Relaxed structures from a DFT study of Mn on Ga's site at the As core of the 30° Shockley partial in GaAs (F-43m)

They can include metastable forms and reference structures, such as a clean host or a free molecule. Learned potentials proposed many of the starting structures, and made any amorphous part.

The defect in the dipole's cell (As288Ga287Mn, charge -2, net moment 4 μB), relaxed in r2SCAN:
576
Lattice="21.4436 -19.6645 0.9696 20.3312 19.6645 -0.8532 0 0 16.0337" pbc="T T T"
As 12.492 9.406 -0.37
Ga 28.725 10.228 -0.278
As 17.186 6.121 -0.196
As 24.149 6.122 -0.154
Ga 19.504 6.933 -0.157
Ga 26.455 6.939 -0.203
As 19.485 9.389 -0.166
As 26.427 9.388 -0.204
Ga 14.825 10.213 -0.24
Ga 21.801 10.204 -0.155
As 14.853 12.676 -0.208
Ga 24.213 3.671 -0.102
As 21.804 12.659 -0.116
Ga 17.185 13.486 -0.131
Ga 24.116 13.477 -0.139
As 24.136 15.929 -0.059
Ga 15.161 0.372 0.042
As 17.247 15.942 -0.042
Ga 19.577 16.776 -0.011
As 12.932 -0.507 0.087
Ga 26.859 -2.856 0.232
Ga 13.005 -2.922 0.307
As 31.642 -3.581 0.392
Ga 10.734 -6.297 0.481
Ga 31.623 -6.064 0.49
As 10.764 -3.896 0.497
As 8.395 -7.008 0.609
Ga 6.104 -2.903 0.743
Ga 33.999 -2.805 0.861
As 6.109 -0.435 0.929
Ga 3.883 0.44 0.999
As 41.203 -0.424 1.113
Ga 38.921 0.412 1.167
As 4.218 2.884 1.212
As 34.162 -0.363 1.282
Ga 6.593 3.673 1.274
As 6.639 6.138 1.371
Ga 34.489 3.749 1.51
As 34.528 6.189 1.542
Ga 8.985 6.931 1.541
As 11.418 2.784 1.64
Ga 11.328 10.254 1.608
As 32.189 2.998 1.677
As 13.682 6.118 1.703
Ga 29.908 6.999 1.677
As 29.893 9.434 1.702
As 9.569 -0.64 1.841
Ga 13.73 3.652 1.765
Ga 27.676 3.681 1.85
As 27.621 6.136 1.793
Ga 16.007 6.936 1.793
As 15.997 9.396 1.778
As 22.96 9.388 1.845
Ga 18.321 10.209 1.836
Ga 25.271 10.203 1.81
As 25.265 12.651 1.846
As 18.426 2.852 1.891
As 25.38 2.857 1.907
Ga 20.735 3.667 1.909
As 20.677 6.121 1.855
Ga 22.988 6.935 1.851
As 18.338 12.666 1.876
Ga 20.658 13.485 1.899
As 23.22 -0.42 2.042
As 30.042 -0.405 1.953
Ga 11.786 0.356 2.026
Ga 25.517 0.404 2.005
As 20.705 15.941 1.985
Ga 23.022 16.774 1.971
As 16.302 -0.424 2.082
Ga 18.584 0.401 2.051
As 18.726 -16.789 2.213
Ga 21.04 -15.958 2.181
As 21.045 -3.687 2.185
Ga 16.415 -2.874 2.209
Ga 23.354 -2.871 2.186
As 21.107 -13.503 2.254
Ga 16.501 -12.669 2.314
Ga 23.43 -12.685 2.264
As 16.505 -10.221 2.337
As 23.452 -10.228 2.289
Ga 18.814 -9.406 2.291
Ga 25.778 -9.414 2.332
As 18.793 -6.955 2.272
As 25.769 -6.956 2.303
Ga 21.103 -6.139 2.254
As 14.136 -3.735 2.309
As 28.051 -3.676 2.28
Ga 30.371 -2.818 2.318
Ga 14.17 -6.175 2.354
Ga 28.093 -6.132 2.373
Ga 9.568 -3.026 2.438
Ga 32.169 0.657 2.378
As 30.447 -10.253 2.475
Ga 11.883 -9.448 2.469
As 11.874 -7.016 2.495
As 32.792 -6.932 2.53
Ga 7.239 -6.199 2.631
As 7.253 -3.762 2.692
Ga 35.134 -6.149 2.755
As 35.189 -3.691 2.844
Ga 7.489 0.389 2.809
Ga 37.545 -2.89 2.942
As 2.8 -0.426 2.997
Ga 0.528 0.42 3.049
As 37.784 -0.436 3.156
Ga 35.504 0.367 3.25
As 7.798 2.818 3.271
As 35.614 2.856 3.465
Ga 10.184 3.575 3.578
As 10.162 6.068 3.572
Ga 33.38 6.994 3.568
As 12.493 9.404 3.639
Ga 31.082 3.851 3.692
As 31.05 6.264 3.685
Ga 12.491 6.924 3.682
Ga 28.739 10.231 3.728
As 14.928 2.846 3.819
As 28.84 2.864 3.842
As 17.188 6.123 3.814
Ga 26.463 6.951 3.803
As 19.489 9.392 3.842
As 26.433 9.401 3.804
Ga 14.824 10.217 3.77
As 14.846 12.682 3.803
As 21.913 2.853 3.925
Ga 17.245 3.665 3.877
Ga 24.214 3.672 3.904
As 24.157 6.126 3.853
Ga 19.506 6.936 3.852
Ga 21.806 10.21 3.853
As 21.818 12.666 3.89
Ga 17.179 13.487 3.883
Ga 24.133 13.49 3.867
As 24.181 15.945 3.941
Ga 15.09 0.396 4.05
Ga 22.059 0.402 4.037
Ga 28.912 0.384 3.977
As 17.234 15.944 3.979
Ga 19.564 16.774 4.005
As 12.793 -0.447 4.127
As 19.769 -0.419 4.056
As 26.628 -0.419 4.052
As 22.18 -16.783 4.179
Ga 17.577 -15.964 4.235
Ga 24.516 -15.956 4.192
As 17.582 -3.693 4.215
As 24.532 -3.691 4.215
Ga 19.879 -2.87 4.18
Ga 26.847 -2.863 4.248
As 17.641 -13.507 4.302
As 24.586 -13.499 4.271
Ga 19.952 -12.685 4.267
Ga 26.923 -12.692 4.334
As 19.968 -10.229 4.292
As 26.952 -10.226 4.349
Ga 22.285 -9.412 4.289
As 15.334 -6.973 4.348
As 22.269 -6.957 4.268
Ga 17.634 -6.143 4.278
Ga 24.587 -6.144 4.291
Ga 12.953 -2.894 4.286
As 13.051 -10.239 4.448
Ga 15.354 -9.416 4.357
As 29.298 -6.93 4.403
As 31.658 -3.58 4.397
Ga 29.287 -9.406 4.453
Ga 10.693 -6.16 4.488
Ga 31.628 -6.065 4.495
As 10.661 -3.705 4.502
As 8.393 -6.991 4.618
Ga 6.171 -2.897 4.744
Ga 34.038 -2.844 4.855
As 6.371 -0.435 4.857
Ga 32.253 0.652 4.861
Ga 4.068 0.412 4.952
As 41.147 -0.425 5.148
Ga 38.863 0.414 5.214
As 4.249 2.871 5.209
As 34.374 -0.43 5.279
Ga 6.611 3.662 5.276
As 6.65 6.131 5.367
Ga 34.509 3.755 5.489
As 34.536 6.194 5.55
Ga 8.994 6.92 5.545
As 32.226 2.977 5.641
Ga 11.328 10.254 5.616
As 11.397 2.796 5.673
As 13.68 6.115 5.718
Ga 29.903 7.013 5.715
As 29.892 9.447 5.724
Ga 13.724 3.647 5.791
Ga 27.668 3.688 5.828
As 27.617 6.143 5.801
Ga 16.007 6.935 5.803
As 15.999 9.396 5.784
Ga 18.324 10.208 5.843
Ga 25.272 10.206 5.82
As 30.24 -0.348 5.947
As 18.434 2.855 5.903
As 25.373 2.858 5.916
Ga 20.742 3.669 5.919
As 20.68 6.123 5.863
Ga 22.991 6.937 5.857
As 22.962 9.39 5.853
As 18.345 12.665 5.88
As 25.266 12.654 5.859
Ga 20.666 13.488 5.903
Ga 18.588 0.403 6.033
Ga 25.484 0.405 6.042
As 20.723 15.944 5.984
Ga 23.045 16.782 5.968
As 16.301 -0.421 6.051
As 23.198 -0.422 6.067
Ga 11.604 0.367 6.112
As 18.715 -16.787 6.226
Ga 21.034 -15.958 6.194
As 21.044 -3.689 6.2
Ga 16.405 -2.872 6.204
Ga 23.351 -2.873 6.199
As 21.104 -13.502 6.264
Ga 16.507 -12.669 6.322
Ga 23.426 -12.68 6.274
As 23.453 -10.223 6.297
Ga 18.816 -9.406 6.303
Ga 25.78 -9.408 6.341
As 18.792 -6.955 6.286
As 25.777 -6.948 6.31
Ga 14.162 -6.154 6.347
Ga 21.102 -6.14 6.266
As 14.115 -3.707 6.288
As 28.074 -3.655 6.284
Ga 30.399 -2.781 6.316
As 16.509 -10.223 6.351
Ga 28.104 -6.116 6.378
As 30.451 -10.262 6.48
Ga 11.88 -9.432 6.455
As 11.867 -6.996 6.459
As 32.789 -6.932 6.54
Ga 7.239 -6.192 6.648
Ga 9.541 -2.963 6.585
As 7.243 -3.757 6.731
Ga 35.129 -6.148 6.774
As 35.174 -3.688 6.879
As 2.876 -0.417 6.942
Ga 37.526 -2.879 6.962
Ga 0.589 0.417 7.011
Ga 7.414 0.404 6.953
As 9.587 -0.597 7.053
As 37.7 -0.419 7.21
Ga 35.408 0.445 7.339
As 7.77 2.84 7.298
As 35.599 2.902 7.484
Ga 10.166 3.579 7.615
As 10.158 6.073 7.588
Ga 33.373 6.999 7.573
As 12.494 9.407 7.646
Ga 31.083 3.733 7.678
As 31.07 6.185 7.682
Ga 12.487 6.928 7.694
Ga 28.727 10.242 7.739
As 14.939 2.845 7.833
As 28.811 2.889 7.84
As 17.192 6.129 7.824
Ga 26.457 6.945 7.814
As 26.43 9.395 7.814
Ga 14.828 10.214 7.777
As 14.856 12.677 7.808
Ga 28.998 0.444 7.911
As 21.912 2.852 7.938
Ga 17.247 3.673 7.886
Ga 24.214 3.673 7.915
As 24.152 6.126 7.864
Ga 19.511 6.94 7.86
As 19.49 9.395 7.851
Ga 21.807 10.212 7.861
As 21.814 12.667 7.9
Ga 17.188 13.488 7.886
Ga 24.127 13.491 7.877
As 26.699 -0.407 8.03
As 17.253 15.943 7.974
As 24.163 15.944 7.955
Ga 19.586 16.777 8.005
As 12.905 -0.435 8.086
As 19.736 -0.417 8.066
Ga 15.165 0.393 8.052
Ga 22.03 0.399 8.052
As 22.196 -16.785 8.178
Ga 24.53 -15.962 8.19
As 17.563 -3.687 8.221
As 24.542 -3.684 8.222
Ga 19.864 -2.869 8.187
Ga 26.86 -2.855 8.249
Ga 17.579 -15.96 8.251
As 17.641 -13.503 8.314
As 24.592 -13.503 8.271
Ga 19.953 -12.683 8.278
Ga 26.93 -12.7 8.335
As 19.973 -10.228 8.302
Ga 22.289 -9.41 8.299
As 15.316 -6.963 8.35
As 22.275 -6.955 8.276
Ga 17.62 -6.138 8.286
Ga 24.594 -6.139 8.298
Ga 12.96 -2.888 8.296
As 26.954 -10.231 8.353
Ga 15.341 -9.409 8.361
As 29.294 -6.929 8.409
As 31.642 -3.581 8.408
As 13.031 -10.219 8.456
Ga 29.285 -9.404 8.453
Ga 10.732 -6.245 8.503
Ga 31.623 -6.064 8.505
As 10.722 -3.84 8.517
As 8.4 -6.992 8.628
Ga 6.135 -2.868 8.764
Ga 33.999 -2.805 8.877
As 6.224 -0.404 8.943
Ga 3.967 0.423 8.997
As 41.219 -0.424 9.127
Ga 38.933 0.411 9.184
As 4.23 2.879 9.226
As 34.16 -0.363 9.299
Ga 6.596 3.673 9.297
As 6.643 6.141 9.382
Ga 34.488 3.75 9.526
Ga 8.984 6.946 9.547
As 34.528 6.19 9.557
Ga 11.329 10.259 9.623
As 11.412 2.794 9.685
As 32.188 2.998 9.693
As 13.684 6.125 9.724
Ga 29.908 7.005 9.693
As 29.893 9.442 9.718
Ga 13.723 3.658 9.797
As 27.622 6.139 9.809
Ga 16.009 6.94 9.813
As 16 9.401 9.795
Ga 25.272 10.209 9.827
As 18.429 2.856 9.915
As 25.38 2.858 9.924
Ga 20.737 3.669 9.929
Ga 27.676 3.683 9.867
As 20.678 6.124 9.873
Ga 22.989 6.939 9.868
As 22.963 9.391 9.862
Ga 18.324 10.213 9.853
As 18.342 12.67 9.892
As 25.268 12.658 9.864
Ga 20.663 13.49 9.914
As 9.536 -0.599 9.964
As 30.042 -0.405 9.969
Ga 25.517 0.405 10.022
As 20.716 15.945 10
Ga 23.036 16.78 9.985
As 16.291 -0.416 10.093
As 23.219 -0.419 10.059
Ga 11.743 0.356 10.085
Ga 18.576 0.404 10.062
As 18.731 -16.79 10.229
Ga 21.046 -15.96 10.197
As 21.044 -3.686 10.201
Ga 16.397 -2.867 10.221
Ga 23.353 -2.87 10.203
As 21.111 -13.504 10.27
Ga 16.501 -12.668 10.331
Ga 23.433 -12.687 10.28
As 23.454 -10.229 10.305
Ga 18.814 -9.405 10.307
Ga 25.78 -9.416 10.347
As 18.792 -6.954 10.288
As 25.77 -6.957 10.319
Ga 21.102 -6.138 10.27
As 14.108 -3.703 10.306
As 28.052 -3.676 10.296
Ga 30.372 -2.818 10.334
As 16.505 -10.22 10.353
Ga 14.156 -6.147 10.361
Ga 28.094 -6.133 10.388
Ga 32.168 0.658 10.394
As 30.447 -10.243 10.483
Ga 11.877 -9.421 10.489
As 11.86 -6.982 10.521
As 32.793 -6.928 10.545
Ga 9.559 -2.947 10.506
Ga 7.241 -6.184 10.651
As 7.259 -3.75 10.719
Ga 35.136 -6.147 10.77
As 35.19 -3.689 10.859
Ga 7.552 0.405 10.933
Ga 37.547 -2.889 10.957
As 2.843 -0.42 11
Ga 0.56 0.417 11.056
As 37.787 -0.436 11.169
Ga 35.506 0.367 11.264
As 7.794 2.851 11.302
As 35.616 2.856 11.479
Ga 10.173 3.634 11.607
As 10.155 6.111 11.576
Ga 33.38 6.996 11.58
Ga 31.082 3.852 11.708
As 31.05 6.266 11.7
Ga 12.49 6.939 11.7
As 12.496 9.415 11.655
Ga 28.74 10.235 11.745
As 14.921 2.846 11.842
As 17.187 6.125 11.833
Ga 26.463 6.953 11.819
As 26.435 9.403 11.82
Ga 14.827 10.224 11.786
As 14.848 12.687 11.82
As 21.913 2.853 11.943
As 28.84 2.865 11.858
Ga 17.234 3.666 11.897
Ga 24.213 3.672 11.922
As 24.158 6.126 11.87
Ga 19.505 6.937 11.869
As 19.489 9.393 11.859
Ga 21.805 10.211 11.87
As 21.816 12.667 11.907
Ga 17.181 13.49 11.899
Ga 24.131 13.491 11.885
Ga 28.912 0.384 11.994
As 17.236 15.946 11.994
As 24.177 15.947 11.964
Ga 19.566 16.776 12.018
As 19.761 -0.417 12.069
As 26.628 -0.42 12.069
Ga 15.068 0.387 12.064
Ga 22.052 0.401 12.051
As 22.187 -16.784 12.194
Ga 24.522 -15.959 12.204
As 17.573 -3.689 12.225
As 24.532 -3.692 12.231
Ga 19.871 -2.868 12.193
As 12.786 -0.412 12.165
Ga 17.579 -15.964 12.25
As 17.642 -13.506 12.317
As 24.59 -13.5 12.286
Ga 19.954 -12.685 12.282
Ga 26.927 -12.691 12.349
As 19.969 -10.228 12.308
Ga 22.286 -9.412 12.305
As 22.269 -6.957 12.284
Ga 17.629 -6.138 12.292
Ga 24.588 -6.145 12.307
Ga 26.847 -2.864 12.265
Ga 12.947 -2.842 12.299
As 26.954 -10.225 12.365
Ga 15.351 -9.406 12.368
As 15.328 -6.962 12.353
As 29.298 -6.929 12.419
As 31.659 -3.58 12.413
As 13.05 -10.235 12.458
Ga 29.288 -9.405 12.468
Ga 10.687 -6.12 12.53
Ga 31.629 -6.063 12.512
As 8.395 -6.987 12.636
As 10.651 -3.658 12.568
Ga 6.167 -2.899 12.765
Ga 34.039 -2.843 12.87
As 6.355 -0.436 12.921
Ga 32.253 0.653 12.877
Ga 4.06 0.415 12.995
As 41.154 -0.423 13.151
Ga 38.868 0.414 13.223
As 4.243 2.876 13.229
As 34.375 -0.429 13.293
Ga 6.601 3.674 13.296
As 6.648 6.14 13.389
Ga 34.51 3.754 13.502
As 11.351 2.809 13.637
As 34.537 6.193 13.561
Ga 8.992 6.932 13.562
Ga 11.328 10.258 13.633
As 32.226 2.977 13.656
As 13.678 6.119 13.732
Ga 29.903 7.01 13.731
As 29.892 9.443 13.739
Ga 13.67 3.647 13.791
Ga 27.667 3.686 13.844
As 27.617 6.141 13.818
Ga 16.002 6.937 13.819
As 15.998 9.398 13.801
Ga 25.267 10.198 13.836
As 18.43 2.852 13.918
As 25.373 2.857 13.932
Ga 20.736 3.666 13.936
As 20.677 6.12 13.88
Ga 22.988 6.933 13.874
As 22.958 9.385 13.869
Ga 18.322 10.208 13.86
As 25.256 12.644 13.876
As 18.342 12.665 13.897
Ga 20.662 13.487 13.919
As 30.241 -0.348 13.963
As 20.714 15.942 14.001
Ga 23.031 16.78 13.985
As 16.299 -0.423 14.066
As 23.195 -0.423 14.082
Ga 18.581 0.4 14.051
Ga 25.481 0.403 14.058
As 18.716 -16.787 14.241
Ga 21.035 -15.958 14.208
As 21.04 -3.688 14.213
Ga 16.402 -2.872 14.22
Ga 23.349 -2.873 14.214
Mn 11.541 0.363 14.209
As 21.105 -13.501 14.28
Ga 16.507 -12.666 14.336
Ga 23.428 -12.68 14.289
As 23.454 -10.223 14.313
Ga 18.815 -9.404 14.317
As 18.79 -6.954 14.299
As 25.777 -6.948 14.327
Ga 21.1 -6.139 14.281
As 14.115 -3.706 14.294
As 28.074 -3.656 14.301
Ga 30.4 -2.781 14.332
As 16.507 -10.219 14.362
Ga 25.782 -9.409 14.357
Ga 14.165 -6.149 14.36
Ga 28.105 -6.118 14.395
As 30.449 -10.252 14.499
Ga 11.882 -9.442 14.467
As 11.874 -7.009 14.469
As 32.789 -6.929 14.558
Ga 7.229 -6.212 14.663
Ga 9.513 -2.974 14.688
Ga 35.13 -6.146 14.791
As 7.223 -3.781 14.754
As 35.174 -3.686 14.895
Ga 37.525 -2.877 14.977
As 2.844 -0.417 14.965
Ga 0.565 0.419 15.028
Ga 7.329 0.39 15.038
As 37.702 -0.417 15.221
As 7.751 2.83 15.315
As 9.49 -0.609 15.368
Ga 35.409 0.446 15.352
As 35.598 2.903 15.5
Ga 10.159 3.588 15.583
As 10.148 6.081 15.609
Ga 33.375 6.99 15.587
Ga 31.084 3.731 15.694
As 31.07 6.182 15.698
Ga 12.482 6.927 15.705
As 14.92 2.827 15.83
Ga 28.997 0.443 15.928
As 28.811 2.887 15.856
Ga 17.229 3.662 15.896
As 26.698 -0.408 16.046
As 21.91 2.85 15.953
As 19.735 -0.419 16.084
Ga 22.029 0.397 16.069
As 22.188 -16.784 16.196
Ga 24.522 -15.957 16.206
As 17.566 -3.69 16.235
As 24.541 -3.684 16.237
Ga 19.865 -2.869 16.204
Ga 17.579 -15.958 16.266
As 17.64 -13.501 16.328
As 24.59 -13.5 16.289
Ga 19.953 -12.683 16.293
As 19.972 -10.227 16.317
Ga 22.288 -9.41 16.315
As 22.274 -6.954 16.292
Ga 17.623 -6.14 16.303
Ga 24.593 -6.139 16.315
Ga 26.928 -12.696 16.355
As 26.953 -10.229 16.374
Ga 15.343 -9.412 16.376
As 15.32 -6.965 16.363
As 29.294 -6.931 16.429
As 13.036 -10.23 16.467
Ga 29.286 -9.406 16.476
